Relaxed surfaces of LaRh4In4 (P4/nmm)

Miller indices refer to the conventional cell with roughly a = 4.4 Å, c = 17.9 Å. A slab's termination, or an adsorbate's site, needn't be the most stable one. Unless it was free, the lattice is the bulk crystal's, which may come from another functional.

A (001) slab (16 In, 4 La and 16 Rh atoms), relaxed in RPBE with the first 26 atoms held:
36
Lattice="4.533 0 0 0 9.0661 0 0 0 33.6513" pbc="T T F"
In 3.4 1.133 11.976
In 3.4 5.666 11.976
In 1.133 3.4 12.163
In 1.133 7.933 12.163
Rh 1.133 1.133 13.74
Rh 3.4 3.4 13.74
Rh 1.133 5.666 13.74
Rh 3.4 7.933 13.74
In 3.4 1.133 15.251
In 3.4 5.666 15.251
La 1.133 3.4 16.319
La 1.133 7.933 16.319
Rh 3.4 1.133 17.898
Rh 3.4 5.666 17.898
In 1.133 1.133 19.367
In 3.4 3.4 19.367
In 1.133 5.666 19.367
In 3.4 7.933 19.367
Rh 3.4 1.133 21.064
Rh 1.133 3.4 21.086
Rh 3.4 5.666 21.064
Rh 1.133 7.933 21.086
In 1.133 1.133 22.783
In 3.4 3.4 22.783
In 1.133 5.666 22.783
In 3.4 7.933 22.783
La 3.4 1.133 8.482
In 1.133 3.705 8.765
In 1.133 7.628 8.765
Rh 1.133 1.133 10.297
Rh 3.4 3.362 10.354
Rh 3.4 7.97 10.354
Rh 1.133 5.666 10.523
Rh 1.133 3.596 24.389
Rh 1.133 7.736 24.389
La 3.4 5.666 25.288

A (001) slab (16 In, 4 La and 16 Rh atoms), relaxed in RPBE with the first 29 atoms held:
36
Lattice="4.533 0 0 0 9.0661 0 0 0 33.6513" pbc="T T F"
La 3.4 1.133 7.232
In 1.133 3.705 7.515
In 1.133 7.628 7.515
Rh 1.133 1.133 9.047
Rh 3.4 3.362 9.104
Rh 3.4 7.97 9.104
Rh 1.133 5.666 9.273
In 3.4 1.133 10.726
In 3.4 5.666 10.726
In 1.133 3.4 10.913
In 1.133 7.933 10.913
Rh 1.133 1.133 12.49
Rh 3.4 3.4 12.49
Rh 1.133 5.666 12.49
Rh 3.4 7.933 12.49
In 3.4 1.133 14.001
In 3.4 5.666 14.001
La 1.133 3.4 15.069
La 1.133 7.933 15.069
Rh 3.4 1.133 16.648
Rh 3.4 5.666 16.648
In 1.133 1.133 18.117
In 3.4 3.4 18.117
In 1.133 5.666 18.117
In 3.4 7.933 18.117
Rh 3.4 1.133 19.814
Rh 1.133 3.4 19.836
Rh 3.4 5.666 19.814
Rh 1.133 7.933 19.836
In 1.133 5.666 21.392
In 3.4 3.332 21.564
In 3.4 8 21.564
In 1.133 1.133 21.765
Rh 1.133 3.687 23.139
Rh 1.133 7.646 23.139
La 3.4 5.666 23.996

A (001) slab with H added as an adsorbate (1 H, 32 In, 8 La and 32 Rh atoms), relaxed in RPBE with the first 58 atoms held:
73
Lattice="9.0661 0 0 0 9.0661 0 0 0 33.6513" pbc="T T F"
La 3.4 1.133 7.232
La 7.933 1.133 7.232
In 1.133 3.705 7.515
In 5.666 3.705 7.515
In 1.133 7.628 7.515
In 5.666 7.628 7.515
Rh 1.133 1.133 9.047
Rh 5.666 1.133 9.047
Rh 3.4 3.362 9.104
Rh 7.933 3.362 9.104
Rh 3.4 7.97 9.104
Rh 7.933 7.97 9.104
Rh 1.133 5.666 9.273
Rh 5.666 5.666 9.273
In 3.4 1.133 10.726
In 7.933 1.133 10.726
In 3.4 5.666 10.726
In 7.933 5.666 10.726
In 1.133 3.4 10.913
In 5.666 3.4 10.913
In 1.133 7.933 10.913
In 5.666 7.933 10.913
Rh 1.133 1.133 12.49
Rh 5.666 1.133 12.49
Rh 3.4 3.4 12.49
Rh 7.933 3.4 12.49
Rh 1.133 5.666 12.49
Rh 5.666 5.666 12.49
Rh 3.4 7.933 12.49
Rh 7.933 7.933 12.49
In 3.4 1.133 14.001
In 7.933 1.133 14.001
In 3.4 5.666 14.001
In 7.933 5.666 14.001
La 1.133 3.4 15.069
La 5.666 3.4 15.069
La 1.133 7.933 15.069
La 5.666 7.933 15.069
Rh 3.4 1.133 16.648
Rh 7.933 1.133 16.648
Rh 3.4 5.666 16.648
Rh 7.933 5.666 16.648
In 1.133 1.133 18.117
In 5.666 1.133 18.117
In 3.4 3.4 18.117
In 7.933 3.4 18.117
In 1.133 5.666 18.117
In 5.666 5.666 18.117
In 3.4 7.933 18.117
In 7.933 7.933 18.117
Rh 3.4 1.133 19.814
Rh 7.933 1.133 19.814
Rh 1.133 3.4 19.836
Rh 5.666 3.4 19.836
Rh 3.4 5.666 19.814
Rh 7.933 5.666 19.814
Rh 1.133 7.933 19.836
Rh 5.666 7.933 19.836
In 1.133 5.683 21.383
In 5.666 5.679 21.408
In 3.434 3.337 21.546
In 7.898 3.336 21.546
In 3.402 7.992 21.565
In 7.931 7.993 21.565
In 1.133 1.112 21.719
In 5.666 1.149 21.801
Rh 1.134 3.619 23.028
Rh 1.133 7.662 23.13
Rh 5.666 7.694 23.109
Rh 5.666 3.722 23.159
La 3.354 5.647 24.005
La 7.979 5.647 24.004
H 1.135 4.149 24.621

A (001) slab with H added as an adsorbate (1 H, 32 In, 8 La and 32 Rh atoms), relaxed in RPBE with the first 58 atoms held:
73
Lattice="9.0661 0 0 0 9.0661 0 0 0 33.6513" pbc="T T F"
La 3.4 5.666 7.114
La 7.933 5.666 7.114
Rh 1.133 3.596 8.013
Rh 5.666 3.596 8.013
Rh 1.133 7.736 8.013
Rh 5.666 7.736 8.013
In 1.133 1.133 9.619
In 5.666 1.133 9.619
In 3.4 3.4 9.619
In 7.933 3.4 9.619
In 1.133 5.666 9.619
In 5.666 5.666 9.619
In 3.4 7.933 9.619
In 7.933 7.933 9.619
Rh 3.4 1.133 11.337
Rh 7.933 1.133 11.337
Rh 1.133 3.4 11.316
Rh 5.666 3.4 11.316
Rh 3.4 5.666 11.337
Rh 7.933 5.666 11.337
Rh 1.133 7.933 11.316
Rh 5.666 7.933 11.316
In 1.133 1.133 13.034
In 5.666 1.133 13.034
In 3.4 3.4 13.034
In 7.933 3.4 13.034
In 1.133 5.666 13.034
In 5.666 5.666 13.034
In 3.4 7.933 13.034
In 7.933 7.933 13.034
Rh 3.4 1.133 14.503
Rh 7.933 1.133 14.503
Rh 3.4 5.666 14.503
Rh 7.933 5.666 14.503
La 1.133 3.4 16.083
La 5.666 3.4 16.083
La 1.133 7.933 16.083
La 5.666 7.933 16.083
In 3.4 1.133 17.151
In 7.933 1.133 17.151
In 3.4 5.666 17.151
In 7.933 5.666 17.151
Rh 1.133 1.133 18.662
Rh 5.666 1.133 18.662
Rh 3.4 3.4 18.662
Rh 7.933 3.4 18.662
Rh 1.133 5.666 18.662
Rh 5.666 5.666 18.662
Rh 3.4 7.933 18.662
Rh 7.933 7.933 18.662
In 1.133 3.4 20.238
In 5.666 3.4 20.238
In 1.133 7.933 20.238
In 5.666 7.933 20.238
In 3.4 1.133 20.426
In 7.933 1.133 20.426
In 3.4 5.666 20.426
In 7.933 5.666 20.426
Rh 1.133 5.661 21.87
Rh 5.666 5.673 21.887
Rh 3.384 7.978 22.037
Rh 7.949 7.978 22.037
Rh 1.133 1.12 22.072
Rh 5.666 1.148 22.124
Rh 3.375 3.353 22.067
Rh 7.958 3.353 22.067
In 5.666 3.648 23.583
In 1.133 3.755 23.633
In 5.666 7.718 23.562
In 1.133 7.583 23.652
La 3.256 1.167 23.969
La 8.077 1.167 23.969
H 1.133 2.49 25.126

A (001) slab with CH3 added as an adsorbate (1 C, 3 H, 32 In, 8 La and 32 Rh atoms), relaxed in RPBE with the first 58 atoms held:
76
Lattice="9.0661 0 0 0 9.0661 0 0 0 33.6513" pbc="T T F"
La 3.4 1.133 7.232
La 7.933 1.133 7.232
In 1.133 3.705 7.515
In 5.666 3.705 7.515
In 1.133 7.628 7.515
In 5.666 7.628 7.515
Rh 1.133 1.133 9.047
Rh 5.666 1.133 9.047
Rh 3.4 3.362 9.104
Rh 7.933 3.362 9.104
Rh 3.4 7.97 9.104
Rh 7.933 7.97 9.104
Rh 1.133 5.666 9.273
Rh 5.666 5.666 9.273
In 3.4 1.133 10.726
In 7.933 1.133 10.726
In 3.4 5.666 10.726
In 7.933 5.666 10.726
In 1.133 3.4 10.913
In 5.666 3.4 10.913
In 1.133 7.933 10.913
In 5.666 7.933 10.913
Rh 1.133 1.133 12.49
Rh 5.666 1.133 12.49
Rh 3.4 3.4 12.49
Rh 7.933 3.4 12.49
Rh 1.133 5.666 12.49
Rh 5.666 5.666 12.49
Rh 3.4 7.933 12.49
Rh 7.933 7.933 12.49
In 3.4 1.133 14.001
In 7.933 1.133 14.001
In 3.4 5.666 14.001
In 7.933 5.666 14.001
La 1.133 3.4 15.069
La 5.666 3.4 15.069
La 1.133 7.933 15.069
La 5.666 7.933 15.069
Rh 3.4 1.133 16.648
Rh 7.933 1.133 16.648
Rh 3.4 5.666 16.648
Rh 7.933 5.666 16.648
In 1.133 1.133 18.117
In 5.666 1.133 18.117
In 3.4 3.4 18.117
In 7.933 3.4 18.117
In 1.133 5.666 18.117
In 5.666 5.666 18.117
In 3.4 7.933 18.117
In 7.933 7.933 18.117
Rh 3.4 1.133 19.814
Rh 7.933 1.133 19.814
Rh 1.133 3.4 19.836
Rh 5.666 3.4 19.836
Rh 3.4 5.666 19.814
Rh 7.933 5.666 19.814
Rh 1.133 7.933 19.836
Rh 5.666 7.933 19.836
In 1.133 5.648 21.417
In 5.666 5.658 21.378
In 3.371 7.997 21.539
In 7.962 7.996 21.539
In 3.398 3.341 21.567
In 7.935 3.341 21.567
In 5.666 1.159 21.707
In 1.133 1.116 21.786
Rh 1.133 3.614 23.093
Rh 5.666 3.691 23.136
Rh 1.133 7.622 23.145
Rh 5.666 7.734 23.054
La 3.492 5.703 23.998
La 7.841 5.703 23.997
C 5.664 7.448 25.197
H 5.668 6.414 25.645
H 4.787 7.956 25.645
H 6.534 7.965 25.647

A (001) slab with CH3 added as an adsorbate (1 C, 3 H, 32 In, 8 La and 32 Rh atoms), relaxed in RPBE with the first 58 atoms held:
76
Lattice="9.0661 0 0 0 9.0661 0 0 0 33.6513" pbc="T T F"
La 3.4 5.666 7.114
La 7.933 5.666 7.114
Rh 1.133 3.596 8.013
Rh 5.666 3.596 8.013
Rh 1.133 7.736 8.013
Rh 5.666 7.736 8.013
In 1.133 1.133 9.619
In 5.666 1.133 9.619
In 3.4 3.4 9.619
In 7.933 3.4 9.619
In 1.133 5.666 9.619
In 5.666 5.666 9.619
In 3.4 7.933 9.619
In 7.933 7.933 9.619
Rh 3.4 1.133 11.337
Rh 7.933 1.133 11.337
Rh 1.133 3.4 11.316
Rh 5.666 3.4 11.316
Rh 3.4 5.666 11.337
Rh 7.933 5.666 11.337
Rh 1.133 7.933 11.316
Rh 5.666 7.933 11.316
In 1.133 1.133 13.034
In 5.666 1.133 13.034
In 3.4 3.4 13.034
In 7.933 3.4 13.034
In 1.133 5.666 13.034
In 5.666 5.666 13.034
In 3.4 7.933 13.034
In 7.933 7.933 13.034
Rh 3.4 1.133 14.503
Rh 7.933 1.133 14.503
Rh 3.4 5.666 14.503
Rh 7.933 5.666 14.503
La 1.133 3.4 16.083
La 5.666 3.4 16.083
La 1.133 7.933 16.083
La 5.666 7.933 16.083
In 3.4 1.133 17.151
In 7.933 1.133 17.151
In 3.4 5.666 17.151
In 7.933 5.666 17.151
Rh 1.133 1.133 18.662
Rh 5.666 1.133 18.662
Rh 3.4 3.4 18.662
Rh 7.933 3.4 18.662
Rh 1.133 5.666 18.662
Rh 5.666 5.666 18.662
Rh 3.4 7.933 18.662
Rh 7.933 7.933 18.662
In 1.133 3.4 20.238
In 5.666 3.4 20.238
In 1.133 7.933 20.238
In 5.666 7.933 20.238
In 3.4 1.133 20.426
In 7.933 1.133 20.426
In 3.4 5.666 20.426
In 7.933 5.666 20.426
Rh 1.133 5.645 21.876
Rh 5.666 5.675 21.878
Rh 3.392 7.982 22.035
Rh 7.936 7.981 22.04
Rh 1.135 1.14 22.126
Rh 5.666 1.145 22.111
Rh 3.379 3.353 22.063
Rh 7.961 3.353 22.068
In 5.67 3.683 23.596
In 1.136 7.604 23.625
In 5.656 7.678 23.589
In 1.136 3.749 23.68
La 7.977 1.149 23.934
La 3.336 1.173 23.944
C 1.243 3.005 25.888
H 1.15 1.925 26.108
H 2.192 3.358 26.322
H 0.432 3.521 26.423

A (001) slab with CH3 added as an adsorbate (1 C, 3 H, 32 In, 8 La and 32 Rh atoms), relaxed in RPBE with the first 58 atoms held:
76
Lattice="9.0661 0 0 0 9.0661 0 0 0 33.6513" pbc="T T F"
La 3.4 5.666 7.114
La 7.933 5.666 7.114
Rh 1.133 3.596 8.013
Rh 5.666 3.596 8.013
Rh 1.133 7.736 8.013
Rh 5.666 7.736 8.013
In 1.133 1.133 9.619
In 5.666 1.133 9.619
In 3.4 3.4 9.619
In 7.933 3.4 9.619
In 1.133 5.666 9.619
In 5.666 5.666 9.619
In 3.4 7.933 9.619
In 7.933 7.933 9.619
Rh 3.4 1.133 11.337
Rh 7.933 1.133 11.337
Rh 1.133 3.4 11.316
Rh 5.666 3.4 11.316
Rh 3.4 5.666 11.337
Rh 7.933 5.666 11.337
Rh 1.133 7.933 11.316
Rh 5.666 7.933 11.316
In 1.133 1.133 13.034
In 5.666 1.133 13.034
In 3.4 3.4 13.034
In 7.933 3.4 13.034
In 1.133 5.666 13.034
In 5.666 5.666 13.034
In 3.4 7.933 13.034
In 7.933 7.933 13.034
Rh 3.4 1.133 14.503
Rh 7.933 1.133 14.503
Rh 3.4 5.666 14.503
Rh 7.933 5.666 14.503
La 1.133 3.4 16.083
La 5.666 3.4 16.083
La 1.133 7.933 16.083
La 5.666 7.933 16.083
In 3.4 1.133 17.151
In 7.933 1.133 17.151
In 3.4 5.666 17.151
In 7.933 5.666 17.151
Rh 1.133 1.133 18.662
Rh 5.666 1.133 18.662
Rh 3.4 3.4 18.662
Rh 7.933 3.4 18.662
Rh 1.133 5.666 18.662
Rh 5.666 5.666 18.662
Rh 3.4 7.933 18.662
Rh 7.933 7.933 18.662
In 1.133 3.4 20.238
In 5.666 3.4 20.238
In 1.133 7.933 20.238
In 5.666 7.933 20.238
In 3.4 1.133 20.426
In 7.933 1.133 20.426
In 3.4 5.666 20.426
In 7.933 5.666 20.426
Rh 1.133 5.687 21.873
Rh 5.666 5.658 21.877
Rh 3.395 3.354 22.036
Rh 7.938 3.354 22.036
Rh 1.133 1.118 22.133
Rh 5.666 1.124 22.106
Rh 3.374 7.98 22.065
Rh 7.959 7.98 22.065
In 1.133 3.724 23.619
In 5.666 3.655 23.59
In 5.666 7.65 23.598
In 1.133 7.581 23.677
La 3.355 1.105 23.935
La 7.978 1.105 23.935
C 1.133 8.193 25.915
H 0.244 8.743 26.272
H 2.022 8.743 26.272
H 1.133 7.223 26.434

A (001) slab (32 In, 8 La and 32 Rh atoms), relaxed in RPBE with the first 58 atoms held:
72
Lattice="9.0661 0 0 0 9.0661 0 0 0 33.6513" pbc="T T F"
La 3.4 1.133 7.232
La 7.933 1.133 7.232
In 1.133 3.705 7.515
In 5.666 3.705 7.515
In 1.133 7.628 7.515
In 5.666 7.628 7.515
Rh 1.133 1.133 9.047
Rh 5.666 1.133 9.047
Rh 3.4 3.362 9.104
Rh 7.933 3.362 9.104
Rh 3.4 7.97 9.104
Rh 7.933 7.97 9.104
Rh 1.133 5.666 9.273
Rh 5.666 5.666 9.273
In 3.4 1.133 10.726
In 7.933 1.133 10.726
In 3.4 5.666 10.726
In 7.933 5.666 10.726
In 1.133 3.4 10.913
In 5.666 3.4 10.913
In 1.133 7.933 10.913
In 5.666 7.933 10.913
Rh 1.133 1.133 12.49
Rh 5.666 1.133 12.49
Rh 3.4 3.4 12.49
Rh 7.933 3.4 12.49
Rh 1.133 5.666 12.49
Rh 5.666 5.666 12.49
Rh 3.4 7.933 12.49
Rh 7.933 7.933 12.49
In 3.4 1.133 14.001
In 7.933 1.133 14.001
In 3.4 5.666 14.001
In 7.933 5.666 14.001
La 1.133 3.4 15.069
La 5.666 3.4 15.069
La 1.133 7.933 15.069
La 5.666 7.933 15.069
Rh 3.4 1.133 16.648
Rh 7.933 1.133 16.648
Rh 3.4 5.666 16.648
Rh 7.933 5.666 16.648
In 1.133 1.133 18.117
In 5.666 1.133 18.117
In 3.4 3.4 18.117
In 7.933 3.4 18.117
In 1.133 5.666 18.117
In 5.666 5.666 18.117
In 3.4 7.933 18.117
In 7.933 7.933 18.117
Rh 3.4 1.133 19.814
Rh 7.933 1.133 19.814
Rh 1.133 3.4 19.836
Rh 5.666 3.4 19.836
Rh 3.4 5.666 19.814
Rh 7.933 5.666 19.814
Rh 1.133 7.933 19.836
Rh 5.666 7.933 19.836
In 1.133 5.666 21.387
In 5.666 5.667 21.385
In 3.4 3.336 21.562
In 7.933 3.336 21.562
In 3.4 7.997 21.561
In 7.933 7.997 21.562
In 1.133 1.133 21.801
In 5.666 1.134 21.8
Rh 1.133 3.697 23.131
Rh 5.666 3.703 23.136
Rh 1.133 7.634 23.133
Rh 5.666 7.634 23.133
La 3.405 5.668 23.993
La 7.928 5.668 23.993
